Relaxed structures: Pm-3m SrHg(110) on I4/mmm Ba2ZnN2(001)

3 cells of SrHg(110) on 4 of Ba2ZnN2(001), with [1-10] along [1-10]; the film is strained by +5.0% and −1.0% in the plane and −0.6% along its normal. The learned potential PET-MAD placed the film on the substrate, for up to three pairs of terminations. DFT then relaxed up to 6 Å on each side of the interface, with the rest of the substrate held and the rest of the film rigid, and the same atoms of each slab alone.

The interface (32 Ba, 15 Hg, 32 N, 15 Sr and 16 Zn atoms), relaxed in r2SCAN+rVV10:
110
Lattice="4.1458 4.1458 0 -8.2916 8.2916 0 0 0 50.4" pbc="T T F"
Ba -4.135 4.144 6.622
Ba 0.011 4.144 6.622
Ba -8.281 8.29 6.622
Ba -4.135 8.29 6.622
N -2.063 2.071 7.009
N -6.208 6.216 7.009
N -2.063 6.216 7.009
N -6.208 10.362 7.009
Zn -2.07 2.073 8.815
Zn -6.216 6.219 8.815
Zn -2.07 6.219 8.815
Zn -6.216 10.364 8.815
N -2.077 2.079 10.632
N 2.069 2.079 10.632
N -6.223 6.224 10.632
N -2.077 6.224 10.632
Ba -0.003 4.145 10.773
Ba 4.143 4.145 10.773
Ba -4.149 8.291 10.773
Ba -0.003 8.291 10.773
Ba -2.073 2.073 13.207
Ba 2.073 2.073 13.207
Ba -6.219 6.219 13.207
Ba -2.073 6.219 13.207
N 0 0 13.388
N -4.146 4.146 13.388
N 0 4.146 13.388
N -4.146 8.291 13.388
Zn 0 0 15.212
Zn -4.146 4.146 15.212
Zn 0 4.146 15.212
Zn -4.146 8.291 15.212
N 0 0 17.037
N -4.146 4.146 17.037
N 0 4.146 17.037
N -4.146 8.291 17.037
Ba -2.073 2.073 17.218
Ba 2.073 2.073 17.218
Ba -6.219 6.219 17.218
Ba -2.073 6.219 17.218
Ba 0 0 19.664
Ba -4.146 4.146 19.664
Ba 0 4.146 19.664
Ba -4.146 8.292 19.664
N -2.073 2.073 19.845
N 2.073 2.073 19.845
N -6.219 6.219 19.845
N -2.073 6.219 19.845
Zn -2.073 2.073 21.67
Zn 2.073 2.073 21.67
Zn -6.219 6.219 21.67
Zn -2.073 6.219 21.67
N -2.073 2.073 23.494
N 2.073 2.073 23.494
N -6.219 6.219 23.494
N -2.073 6.219 23.494
Ba 0 0 23.675
Ba -4.146 4.146 23.675
Ba 0 4.146 23.675
Ba -4.146 8.291 23.675
Ba -6.218 6.221 26.048
Ba -2.043 2.106 26.107
Ba 2.061 2.08 26.142
Ba -2.068 6.21 26.141
N -4.115 8.32 26.165
N 0.041 4.187 26.334
N 0 0.02 26.46
N -4.127 4.148 26.459
Zn -4.163 8.282 27.962
Zn 0.162 4.32 28.146
Zn 4.071 4.088 28.272
Zn -0.071 8.232 28.271
N -4.266 8.2 29.75
Ba -2.107 10.348 29.729
Ba -1.75 2.408 30.007
N 0.188 4.362 29.971
N -0.227 8.308 30.119
N -4.154 12.232 30.121
Ba -2.276 6.247 30.202
Ba -6.205 10.174 30.202
Sr 0.771 4.939 32.297
Hg -4.4 8.048 32.523
Sr -0.909 8.668 32.553
Sr -3.794 11.542 32.554
Hg -0.046 2.033 33.237
Hg -2.13 4.085 33.233
Sr -3.048 6.641 35.356
Sr -5.809 9.401 35.359
Hg -2.391 10.061 35.429
Hg 3.088 4.496 35.47
Hg 0.331 7.249 35.472
Sr -0.228 3.932 35.794
Hg 1.116 2.514 38.252
Hg -1.648 5.278 38.252
Sr 1.807 5.969 38.252
Hg -4.412 8.042 38.252
Sr -0.957 8.733 38.252
Sr -3.721 11.497 38.252
Sr -0.263 3.895 40.996
Sr -3.027 6.659 40.996
Sr -5.791 9.423 40.996
Hg 3.185 4.584 41.053
Hg 0.421 7.348 41.053
Hg -2.343 10.112 41.053
Hg 1.115 2.513 43.701
Hg -1.649 5.276 43.701
Hg -4.412 8.04 43.701
Sr 1.809 5.968 43.78
Sr -0.955 8.732 43.78
Sr -3.719 11.496 43.78

The strained slab of Pm-3m SrHg(110) alone (15 Hg and 15 Sr atoms), relaxed in r2SCAN+rVV10:
30
Lattice="4.1458 4.1458 0 -8.2916 8.2916 0 0 0 25.6" pbc="T T F"
Sr 1.803 5.969 7.273
Sr -0.961 8.733 7.273
Sr -3.724 11.497 7.273
Hg 1.111 2.515 7.35
Hg -1.653 5.279 7.35
Hg -4.417 8.043 7.35
Hg 3.181 4.587 10.001
Hg 0.417 7.351 10.001
Hg -2.347 10.114 10.001
Sr -0.271 3.894 10.056
Sr -3.035 6.658 10.056
Sr -5.799 9.422 10.056
Hg 1.109 2.514 12.799
Hg -1.655 5.278 12.799
Sr 1.8 5.969 12.799
Hg -4.419 8.042 12.799
Sr -0.964 8.732 12.799
Sr -3.728 11.496 12.799
Sr -0.271 3.895 15.543
Sr -3.034 6.658 15.543
Sr -5.798 9.422 15.543
Hg 3.177 4.583 15.601
Hg 0.413 7.347 15.601
Hg -2.351 10.111 15.601
Hg 1.108 2.512 18.248
Hg -1.656 5.276 18.248
Hg -4.42 8.04 18.248
Sr 1.801 5.968 18.327
Sr -0.963 8.731 18.327
Sr -3.727 11.495 18.327
